Relaxed surfaces of RbCsNi12In14 (P2/m)

Miller indices refer to the conventional cell with roughly a = 9.0 Å, b = 5.2 Å, c = 24.1 Å, beta = 97.2°. A slab's termination, or an adsorbate's site, needn't be the most stable one. Unless it was free, the lattice is the bulk crystal's, which may come from another functional.

A (210) slab (8 Cs, 112 In, 96 Ni and 8 Rb atoms), relaxed in r2SCAN+rVV10 with the first 114 atoms held:
224
Lattice="13.7754 0 0 -2.0176 24.0003 0 0 0 32.0618" pbc="T T F"
In 1.945 16.341 12.493
In 9.813 7.659 12.785
In -1.009 14.138 12.848
Ni 5.88 14.139 12.849
In 6.867 3.29 12.936
Ni 1.452 5.5 12.86
Ni 8.336 5.503 12.86
In 1.947 20.639 12.915
Cs 3.889 0.965 13.249
In 9.813 11.946 13.203
Ni 1.45 9.779 13.279
Ni 8.338 9.78 13.278
Ni 5.877 18.42 13.263
In -1.009 18.451 13.268
In 6.862 7.604 13.351
In 9.813 16.231 13.622
In 3.91 5.371 13.704
Ni 10.796 5.424 13.708
Ni 1.451 14.055 13.696
Ni 8.337 14.056 13.696
Rb -1.03 22.672 13.656
In 6.862 11.889 13.77
In 9.819 20.531 14.048
In 0.958 3.191 14.063
In 3.909 9.696 14.126
Ni 10.797 9.697 14.126
Ni 1.451 18.332 14.115
Ni 8.339 18.334 14.112
In 6.863 16.18 14.19
In 0.956 7.489 14.48
In 3.91 13.973 14.544
Ni 10.797 13.972 14.544
In 11.776 3.138 14.622
Ni 6.369 5.338 14.555
Ni 13.255 5.335 14.558
In 6.861 20.478 14.607
In 0.957 11.78 14.9
Rb 8.849 0.997 15.014
In 11.781 7.438 15.048
Ni -0.518 9.613 14.974
Ni 6.368 9.614 14.974
Ni 10.798 18.245 14.962
In 3.91 18.298 14.966
In 0.957 16.065 15.319
Ni 1.942 5.249 15.407
In 8.828 5.218 15.401
Ni -0.519 13.89 15.392
Ni 6.369 13.891 15.391
Cs 3.931 22.704 15.42
In 11.781 11.723 15.467
In 0.952 20.379 15.734
In 5.873 3.03 15.755
Ni 1.94 9.53 15.821
In 8.828 9.531 15.822
Ni -0.517 18.166 15.809
Ni 6.368 18.169 15.81
In 11.781 16.01 15.885
In 5.875 7.328 16.177
Ni 1.941 13.808 16.241
In 8.828 13.807 16.24
In 2.928 2.959 16.328
Ni 4.398 5.172 16.252
Ni 11.288 5.169 16.252
In 11.783 20.308 16.307
Cs -0.05 0.634 16.641
In 5.875 11.615 16.595
In 2.923 7.273 16.743
Ni 4.399 9.448 16.67
Ni 11.287 9.447 16.671
Ni 1.938 18.089 16.655
In 8.828 18.12 16.66
In 5.875 15.9 17.014
Rb 8.807 22.341 17.048
In -0.029 5.04 17.096
Ni 6.858 5.093 17.1
Ni 4.399 13.725 17.088
Ni 11.288 13.724 17.088
In 2.923 11.558 17.162
In 5.88 20.2 17.44
In 10.795 2.86 17.455
In -0.029 9.365 17.518
Ni 6.859 9.366 17.518
Ni 4.401 18.003 17.504
Ni 11.287 18.001 17.507
In 2.924 15.849 17.582
Ni 2.43 5.006 17.947
Ni 9.317 5.004 17.95
In 10.793 7.158 17.872
In -0.029 13.642 17.936
Ni 6.859 13.641 17.936
In 7.837 2.807 18.014
In 2.922 20.147 17.999
In 10.794 11.449 18.292
Rb 4.911 0.666 18.406
In 7.843 7.107 18.44
Ni 2.43 9.283 18.366
Ni 9.319 9.282 18.366
Ni 6.86 17.914 18.354
In -0.029 17.967 18.358
In 10.794 15.734 18.711
In 4.89 4.887 18.793
Ni 11.779 4.918 18.799
Ni 2.431 13.56 18.783
Ni 9.318 13.559 18.784
Cs -0.008 22.373 18.812
In 7.843 11.392 18.859
In 1.934 2.699 19.147
In 10.789 20.048 19.126
In 4.889 9.2 19.214
Ni 11.776 9.199 19.213
Ni 2.429 17.838 19.202
Ni 9.32 17.835 19.201
In 7.843 15.679 19.277
In 1.936 6.997 19.569
Cs 7.363 3.526 7.732
Ni 0.579 10.26 8.568
Ni 9.847 5.88 9.015
In -0.075 3.94 9.059
In 3.056 10.198 9.068
In -0.034 7.912 9.355
Ni 0.644 18.754 9.361
Rb 3.2 22.236 9.462
Rb 0.24 0.266 9.577
In 10.856 3.542 9.593
Ni 12.178 5.905 9.607
In 10.74 8.121 9.847
In -0.019 12.428 9.767
Ni 9.861 14.439 9.82
In 3.092 18.585 9.889
Ni 12.399 10.126 9.962
Ni 5.381 10.084 10.146
In 0.007 16.399 10.109
In 10.76 12.107 10.251
In 7.766 6.027 10.39
Ni 12.208 14.379 10.382
Ni 0.917 5.804 10.454
In 0.004 20.924 10.537
In 4.823 3.629 10.726
In 7.869 10.049 10.712
In 10.788 16.635 10.701
Ni 0.989 10.045 10.779
Ni -1.326 18.603 10.761
In 4.926 7.717 10.939
Ni 5.393 18.675 10.938
In 7.752 14.313 11.147
In 1.896 3.436 11.17
Ni 10.292 5.66 11.222
Ni 0.929 14.294 11.249
In 10.878 20.611 11.155
Ni 3.357 5.668 11.261
In 4.951 12.257 11.374
In 7.865 18.619 11.547
Cs 7.887 23.209 11.475
In 1.988 7.812 11.645
Ni 3.467 9.952 11.613
Ni 10.295 9.956 11.561
Ni 1.01 18.566 11.598
In 4.935 16.32 11.794
Ni 5.868 5.583 12.015
Ni 10.298 14.222 12.022
In 12.749 5.506 12.066
In 2 12.059 12.053
Ni 3.41 14.229 12.093
In 4.935 20.768 12.298
In 9.789 3.318 12.351
Ni 5.878 9.859 12.444
Ni 10.287 18.478 12.395
In 12.761 9.867 12.463
Ni 3.429 18.489 12.457
Ni 0.451 4.849 19.605
In 4.895 13.471 19.598
Ni 11.778 13.479 19.617
Ni 7.369 4.86 19.667
In 7.867 20.02 19.711
In 12.721 2.57 19.764
Ni 0.471 9.109 19.969
Ni 7.358 9.116 20.04
In 1.881 11.279 20.008
In 4.907 17.832 19.996
Ni 11.788 17.755 20.047
In 12.721 7.018 20.268
Ni 0.414 13.386 20.449
In 1.893 15.526 20.417
In 9.791 4.719 20.515
Ni 2.87 4.772 20.463
Ni 7.361 13.382 20.501
Cs 9.769 0.129 20.586
In 12.705 11.081 20.688
Ni 2.951 9.044 20.813
Ni 0.524 17.67 20.801
Ni 7.364 17.678 20.84
In 6.778 2.727 20.907
In 9.904 9.025 20.915
In 1.984 19.902 20.892
Ni 12.263 4.663 21.123
In -1.045 15.621 21.123
Ni 5.207 4.735 21.301
Ni 2.892 13.293 21.283
In 9.787 13.289 21.35
In -0.942 19.709 21.336
In 6.868 6.703 21.361
In 3.877 2.414 21.525
Ni 2.964 17.534 21.608
Ni 5.448 8.959 21.68
In 9.89 17.311 21.671
In 6.896 11.231 21.811
Ni 12.275 13.254 21.916
In 3.874 6.939 21.952
Ni 5.257 13.212 22.099
In 0.788 4.753 22.173
Ni 7.795 8.899 22.242
In 6.916 15.217 22.215
In 3.899 10.911 22.294
Ni 5.478 17.433 22.455
In 6.8 19.796 22.469
Rb 3.641 23.072 22.485
Rb 0.681 1.102 22.599
Ni 3.236 4.584 22.701
In 3.915 15.426 22.707
In 0.824 13.141 22.994
Ni 7.809 17.458 23.046
In 3.956 19.398 23.003
Ni 3.301 13.078 23.494
Cs 10.293 19.812 24.33

A (20-1) slab (6 Cs, 84 In, 72 Ni and 6 Rb atoms), relaxed in r2SCAN+rVV10 with the first 64 atoms held:
168
Lattice="5.2084 0 0 0 47.8582 0 0 0 29.6235" pbc="T T F"
Ni 0 9.417 12.436
In 2.604 9.417 12.435
In 0 33.347 12.435
Ni 2.604 33.348 12.435
Ni 0 13.708 12.689
In 2.604 13.707 12.69
In 0 37.636 12.69
Ni 2.604 37.635 12.69
Ni 0 18.001 12.949
In 2.604 18.045 12.949
Ni 2.604 41.922 12.944
In 0 41.961 12.948
Cs 2.604 22.469 13.18
Rb 0 46.191 13.232
In 0 2.86 13.547
In 2.604 26.792 13.554
In 0 7.17 13.807
In 2.604 31.103 13.807
In 0 11.473 14.062
In 2.604 35.403 14.064
In 0 15.772 14.318
In 2.604 39.701 14.319
Ni 1.304 4.992 14.428
Ni 3.905 4.992 14.428
Ni 1.301 28.924 14.43
Ni 3.907 28.924 14.43
In 0 20.097 14.583
In 2.604 44.015 14.568
Ni 1.301 9.283 14.684
Ni 3.907 9.283 14.684
Ni 1.302 33.213 14.684
Ni 3.906 33.213 14.684
Ni 1.302 13.573 14.939
Ni 3.906 13.573 14.939
Ni 1.301 37.503 14.94
Ni 3.907 37.503 14.94
In 0 26.689 15.04
In 2.604 2.771 15.056
Ni 1.301 17.862 15.194
Ni 3.907 17.862 15.194
Ni 1.304 41.793 15.195
Ni 3.905 41.793 15.195
In 2.604 7.085 15.304
In 0 31.014 15.306
In 2.604 11.383 15.56
In 0 35.312 15.561
In 2.604 15.682 15.816
In 0 39.616 15.816
In 2.604 19.993 16.07
In 0 43.926 16.076
Rb 0 0.595 16.391
Cs 2.604 24.317 16.443
In 0 4.824 16.676
Ni 2.604 4.864 16.68
In 2.604 28.741 16.675
Ni 0 28.785 16.674
In 0 9.15 16.934
Ni 2.604 9.15 16.934
Ni 0 33.078 16.935
In 2.604 33.078 16.934
In 0 13.439 17.189
Ni 2.604 13.438 17.189
Ni 0 37.369 17.188
In 2.604 37.368 17.189
Cs 2.604 45.928 7.712
Rb 0 21.772 7.785
In 0 13.991 8.198
In 2.604 37.917 8.198
Ni 2.604 13.919 8.39
Ni 0 37.852 8.39
In 0 18.21 8.458
In 2.604 42.204 8.463
Ni 2.604 18.384 8.613
Ni 0 42.347 8.637
In 2.604 3.356 9.066
In 0 27.284 9.09
In 2.604 7.486 9.382
In 2.604 11.634 9.439
In 0 31.407 9.391
In 0 35.565 9.438
In 0 40.029 9.641
In 2.604 16.091 9.654
Ni 1.331 5.333 10.049
Ni 3.877 5.333 10.049
In 2.604 20.44 10.05
Ni 1.282 29.257 10.052
Ni 3.927 29.257 10.052
In 0 44.398 10.09
Ni 1.329 9.571 10.267
Ni 3.88 9.571 10.267
Ni 1.273 33.501 10.268
Ni 3.936 33.501 10.268
In 0 3.086 10.426
Ni 1.324 13.844 10.447
Ni 3.884 13.844 10.447
In 2.604 26.999 10.442
Ni 1.28 37.776 10.446
Ni 3.928 37.776 10.446
In 0 7.409 10.735
Ni 1.304 18.14 10.729
Ni 3.904 18.14 10.729
In 2.604 31.341 10.737
Ni 1.301 42.072 10.728
Ni 3.908 42.072 10.728
In 0 11.671 11.024
In 2.604 35.6 11.021
In 0 15.946 11.309
In 2.604 39.875 11.304
In 0 20.298 11.541
Rb 0 24.622 11.539
In 2.604 44.225 11.548
Cs 2.604 0.533 11.56
Ni 0 5.155 12.147
In 2.604 5.073 12.239
In 0 29.011 12.24
Ni 2.604 29.088 12.152
In 0 17.774 17.384
In 2.604 41.712 17.385
Ni 2.604 17.698 17.472
Ni 0 41.631 17.476
In 2.604 2.561 18.075
Rb 0 22.164 18.085
In 0 26.488 18.082
Cs 2.604 46.253 18.063
In 2.604 6.911 18.32
In 0 30.84 18.314
In 2.604 11.186 18.602
In 0 35.115 18.599
Ni 1.301 4.714 18.896
Ni 3.908 4.714 18.896
In 2.604 15.444 18.887
Ni 1.304 28.645 18.895
Ni 3.904 28.645 18.895
In 0 39.377 18.888
Ni 1.28 9.01 19.177
Ni 3.928 9.01 19.177
In 2.604 19.787 19.182
Ni 1.324 32.942 19.176
Ni 3.884 32.942 19.176
In 0 43.7 19.197
Ni 1.273 13.285 19.356
Ni 3.936 13.285 19.356
Ni 1.329 37.215 19.356
Ni 3.88 37.215 19.356
In 0 2.387 19.534
Ni 1.282 17.528 19.571
Ni 3.927 17.528 19.571
In 2.604 26.346 19.574
Ni 1.331 41.453 19.574
Ni 3.877 41.453 19.574
In 0 6.757 19.983
In 2.604 30.695 19.969
In 0 11.22 20.185
In 0 15.378 20.232
In 2.604 35.151 20.185
In 2.604 39.3 20.241
In 0 19.501 20.533
In 2.604 43.429 20.558
Ni 0 4.439 20.987
Ni 2.604 28.402 21.01
In 2.604 4.581 21.161
Ni 0 8.934 21.233
In 0 28.576 21.166
Ni 2.604 32.866 21.234
In 2.604 8.869 21.426
In 0 32.795 21.426
Rb 0 25.013 21.838
Cs 2.604 0.857 21.911

A (21-1) slab (8 Cs, 112 In, 96 Ni and 8 Rb atoms), relaxed in r2SCAN+rVV10 with the first 112 atoms held:
224
Lattice="13.7754 0 0 -5.9562 23.911 0 0 0 31.894" pbc="T T F"
In 3.909 9.809 12.639
Ni 10.797 9.81 12.639
In 0.952 20.612 12.715
In 3.91 5.468 12.835
Ni 10.796 5.521 12.831
In 0.957 16.283 12.916
Cs 3.889 1.042 13.01
In 0.957 11.982 13.11
Ni -0.517 18.432 13.104
Ni 6.368 18.435 13.104
In 0.956 7.675 13.303
Ni -0.519 14.14 13.297
Ni 6.369 14.141 13.296
In -1.992 20.623 13.293
In 0.958 3.361 13.499
Ni -0.518 9.847 13.49
Ni 6.368 9.848 13.49
In -1.994 16.309 13.485
Ni -0.52 5.553 13.685
Ni 6.369 5.555 13.682
In -1.994 12.006 13.679
Rb -4.968 22.741 13.738
In 11.781 7.705 13.872
Ni 1.938 18.476 13.952
In 8.828 18.507 13.953
In 11.776 3.388 14.06
Ni 1.941 14.18 14.149
In 8.828 14.178 14.148
Ni 1.94 9.885 14.341
In 8.828 9.886 14.341
In 5.88 20.677 14.429
Ni 1.942 5.589 14.538
In 8.828 5.558 14.537
In 5.875 16.36 14.617
Rb 8.849 1.324 14.752
In 5.875 12.058 14.811
Ni -2.488 18.509 14.807
Ni 4.401 18.511 14.805
In 5.875 7.756 15.005
Ni -2.488 14.216 14.999
Ni 4.399 14.217 15
In 2.922 20.703 14.99
In 5.873 3.442 15.197
Ni 4.399 9.925 15.192
Ni 11.287 9.924 15.193
In 2.924 16.39 15.187
Ni 4.398 5.632 15.386
Ni 11.288 5.63 15.385
In 2.923 12.083 15.38
Cs -0.008 23.023 15.479
In 2.923 7.781 15.573
Ni 6.86 18.544 15.658
In -0.029 18.597 15.655
In 2.928 3.453 15.774
In -0.029 14.256 15.851
Ni 6.859 14.254 15.851
In -0.029 9.962 16.043
Ni 6.859 9.963 16.044
In -2.986 20.765 16.12
In -0.029 5.621 16.239
Ni 6.858 5.674 16.236
In -2.981 16.437 16.321
Cs -0.05 1.195 16.415
In -2.981 12.135 16.514
Ni -4.456 18.586 16.508
Ni 2.429 18.588 16.509
In 10.793 7.828 16.707
Ni 2.431 14.294 16.701
Ni 9.318 14.293 16.702
In 7.845 20.776 16.697
In 10.795 3.515 16.904
Ni 2.43 10.001 16.895
Ni 9.319 10.001 16.894
In 7.843 16.462 16.889
Ni 2.43 5.709 17.087
Ni 9.317 5.706 17.089
In 7.843 12.159 17.083
Rb 4.868 22.894 17.142
In 7.843 7.858 17.277
Ni -2 18.629 17.357
In 4.889 18.66 17.357
In 7.837 3.541 17.465
Ni -1.997 14.333 17.553
In 4.89 14.332 17.553
Ni -1.999 10.038 17.745
In 4.889 10.039 17.746
In 1.942 20.83 17.834
In 4.89 5.711 17.941
Ni 11.779 5.742 17.942
In 1.936 16.513 18.022
Rb 4.911 1.477 18.156
In 1.936 12.212 18.215
Ni 0.462 18.665 18.209
Ni 7.349 18.662 18.212
In 1.936 7.909 18.409
Ni 0.46 14.371 18.404
Ni 7.349 14.37 18.404
In -1.016 20.857 18.395
In 1.934 3.595 18.601
Ni 0.461 10.078 18.597
Ni 7.348 10.077 18.598
In -1.014 16.543 18.591
Ni 0.459 5.786 18.79
Ni 7.35 5.783 18.79
In -1.015 12.236 18.784
Cs -3.947 23.176 18.884
In -1.015 7.935 18.978
Ni 2.921 18.697 19.063
In -3.968 18.75 19.059
In 12.765 3.606 19.179
Ni 2.92 14.408 19.255
In 9.808 14.409 19.255
Cs 8.284 2.139 8.255
Ni 5.506 13.901 8.567
Ni 5.611 5.411 8.931
In 7.98 13.932 9.069
Ni 0.943 18.185 9.211
In 4.82 20.204 9.408
In 8.049 5.63 9.46
In 4.9 16.206 9.472
Ni 1.009 9.671 9.6
In 4.912 11.678 9.657
In 4.946 7.717 9.794
Ni 3.323 18.176 9.83
In 1.906 20.458 9.795
Rb -1.193 22.417 9.751
In 4.999 3.165 9.987
Ni 3.554 13.964 9.97
In 1.896 15.96 9.953
Ni 3.356 9.704 10.167
In 1.912 11.976 10.152
Ni -3.472 14 10.153
Ni 3.637 5.496 10.321
In 1.944 7.433 10.363
Ni 10.347 5.408 10.478
Rb 12.968 1.429 10.566
In -1.136 18.302 10.562
In 2.141 3.464 10.651
In -0.984 14.025 10.723
Ni 5.829 18.264 10.691
Ni 5.915 14.004 10.787
In -1.102 9.722 10.93
Ni 5.861 9.743 11.046
In -0.98 5.479 11.102
In -3.928 16.319 11.073
In -4.041 20.382 11.066
Ni 5.961 5.455 11.174
In 9.879 11.767 11.261
In 9.892 7.705 11.443
Ni 1.424 18.333 11.429
Ni 8.27 18.339 11.5
In 6.843 20.594 11.497
Ni 1.441 14.052 11.576
Ni 8.391 14.055 11.624
In 9.909 3.215 11.652
Ni 1.442 9.771 11.811
In 6.908 16.188 11.771
Cs 3.805 23.058 11.835
Ni 8.342 9.772 11.877
Ni 1.433 5.507 11.96
Ni 8.382 5.492 12.021
In 6.927 11.932 11.96
In 6.931 7.638 12.168
In 6.975 3.294 12.32
Ni -2.99 18.379 12.263
In 3.882 18.439 12.308
Ni -2.975 14.105 12.459
In 3.908 14.095 12.48
Ni 2.917 10.113 19.435
In 9.81 10.122 19.414
Ni 2.932 5.839 19.631
In 9.836 5.779 19.586
In 6.742 20.924 19.574
In 6.786 16.58 19.726
In 6.79 12.286 19.934
Ni -1.491 18.711 19.934
Ni 5.335 18.726 19.873
Ni 5.375 14.446 20.017
Cs 9.913 1.16 20.059
In 6.81 8.03 20.123
Ni -1.5 14.447 20.083
In 3.809 21.002 20.242
Ni -1.499 10.166 20.318
Ni 5.326 10.163 20.27
In 6.874 3.624 20.397
Ni 5.448 5.879 20.394
Ni 12.293 5.885 20.465
In 3.826 16.513 20.451
In 3.838 12.45 20.633
Ni 7.756 18.763 20.72
In 3.983 3.836 20.828
In 3.87 7.898 20.821
Ni 7.857 14.475 20.848
In 0.922 18.739 20.792
In 1.044 14.496 20.964
Ni 7.802 10.214 21.107
Ni 7.888 5.954 21.203
In 0.927 10.193 21.171
In -2.199 20.754 21.243
In 1.078 5.916 21.332
Rb 0.749 22.788 21.328
Ni 3.37 18.81 21.416
In -2.002 16.785 21.531
Ni -3.695 18.722 21.573
Ni 3.414 10.218 21.741
In -1.97 12.242 21.742
Ni -3.414 14.513 21.727
In -1.954 8.258 21.941
Ni 10.163 10.254 21.924
In -5.057 21.053 21.907
Rb 1.135 1.801 22.143
In 11.811 3.759 22.099
Ni 10.395 6.042 22.064
In 8.772 16.5 22.1
In 8.806 12.54 22.237
Ni -1.067 14.547 22.294
In 8.817 8.011 22.422
In 5.668 18.588 22.434
In 8.897 4.014 22.486
Ni -1.001 6.033 22.683
In 5.737 10.286 22.825
Ni 8.107 18.807 22.963
Ni 8.212 10.316 23.327
Cs 5.434 22.079 23.639
